Relaxed structures from a DFT study of the reaction Co(CO)* → Co* + CO* on Co/Si-terminated CoSi(100) precovered with 9.4 SiCl per nm²

They can include metastable forms and reference structures, such as a clean host or a free molecule. Learned potentials proposed many of the starting structures, and made any amorphous part.

A slab (Cl11Co48Si59), relaxed in rev-vdW-DF2 with the first 48 atoms held:
118
Lattice="12.4992 0 0 -3.1248 9.3744 0 0 0 27.5" pbc="T T F"
Co 0 2.219 6
Co 6.25 2.219 6
Co 3.125 5.344 6
Co 9.374 5.344 6
Co 0 8.469 6
Co 6.25 8.469 6
Si 0.983 0 6.055
Si 7.232 0 6.055
Si 4.107 3.125 6.055
Si 10.357 3.125 6.055
Si 0.983 6.25 6.055
Si 7.232 6.25 6.055
Si 4.687 0.58 6.874
Si 10.937 0.58 6.874
Co 2.468 1.562 6.929
Co 8.718 1.562 6.929
Si 1.562 3.704 6.874
Si 7.812 3.704 6.874
Co -0.657 4.687 6.929
Co 5.593 4.687 6.929
Si -1.562 6.829 6.874
Si 4.687 6.829 6.874
Co 2.468 7.812 6.929
Co 8.718 7.812 6.929
Co 4.687 2.468 8.21
Co 10.937 2.468 8.21
Co 1.562 5.593 8.21
Co 7.812 5.593 8.21
Co -1.562 8.718 8.21
Co 4.687 8.718 8.21
Si 0.58 1.562 8.264
Si 6.829 1.562 8.264
Si 3.704 4.687 8.264
Si 9.954 4.687 8.264
Si 0.58 7.812 8.264
Si 6.829 7.812 8.264
Co 5.344 0 9.138
Co 11.594 0 9.138
Si 3.125 0.983 9.084
Si 9.374 0.983 9.084
Co 2.219 3.125 9.138
Co 8.469 3.125 9.138
Si 0 4.107 9.084
Si 6.25 4.107 9.084
Co -0.906 6.25 9.138
Co 5.344 6.25 9.138
Si 3.125 7.232 9.084
Si 9.374 7.232 9.084
Co 0.001 2.192 10.431
Co 6.255 2.23 10.41
Co 3.126 5.349 10.421
Co 9.371 5.343 10.425
Co -0.009 8.452 10.427
Co 6.264 8.454 10.431
Si 7.235 0.011 10.481
Si 4.112 3.135 10.484
Si 10.366 3.099 10.478
Si 0.984 6.256 10.476
Si 7.232 6.257 10.502
Si -2.147 9.36 10.499
Si 10.938 0.534 11.32
Si 4.697 0.575 11.272
Co 2.477 1.55 11.335
Co 8.722 1.568 11.318
Si 1.577 3.693 11.284
Si 7.815 3.724 11.277
Co -0.625 4.661 11.318
Si -1.551 6.814 11.308
Si 4.71 6.846 11.296
Co 2.488 7.802 11.347
Co 5.623 4.695 11.38
Co 8.73 7.794 11.387
Co 4.707 2.451 12.597
Si 9.998 4.682 12.616
Co 1.56 5.588 12.645
Co 4.724 8.749 12.613
Si 0.597 1.538 12.708
Co 10.999 2.392 12.667
Si 3.67 4.759 12.664
Co 7.836 5.577 12.731
Si 0.573 7.812 12.696
Co -1.521 8.685 12.696
Si 6.838 1.641 12.751
Si 6.851 7.759 12.82
Si 3.2 0.901 13.476
Si 9.354 0.935 13.456
Co 8.507 3.163 13.491
Si 0.058 3.955 13.477
Co 5.293 6.236 13.548
Si 3.179 7.106 13.507
Co 2.225 9.338 13.492
Co 2.226 3.099 13.56
Si 6.276 4.01 13.562
Co -0.868 6.088 13.609
Si 9.432 7.101 13.551
Co 8.504 9.224 13.72
Si 4.218 3.543 14.71
Si 10.34 2.964 14.836
Si 7.163 0.041 14.918
Si 1.07 6.204 14.857
Si -1.995 9.372 14.883
Si 8.415 4.916 14.953
Si 1.76 8.33 15.398
Si 1.836 2.141 15.533
Si 10.714 5.256 15.481
Si 5.337 7.543 15.461
Si 7.445 8.778 15.622
Cl 7.04 1.559 16.35
Cl 1.838 5.208 16.526
Cl -1.276 8.274 16.518
Cl 10.204 1.593 16.608
Cl 3.8 2.145 16.657
Cl 7.356 4.782 16.735
Cl 0.695 2.397 17.259
Cl 4.879 6.827 17.37
Cl 8.19 8.1 17.444
Cl -1.476 5.235 17.535
Cl 1.9 8.526 17.453
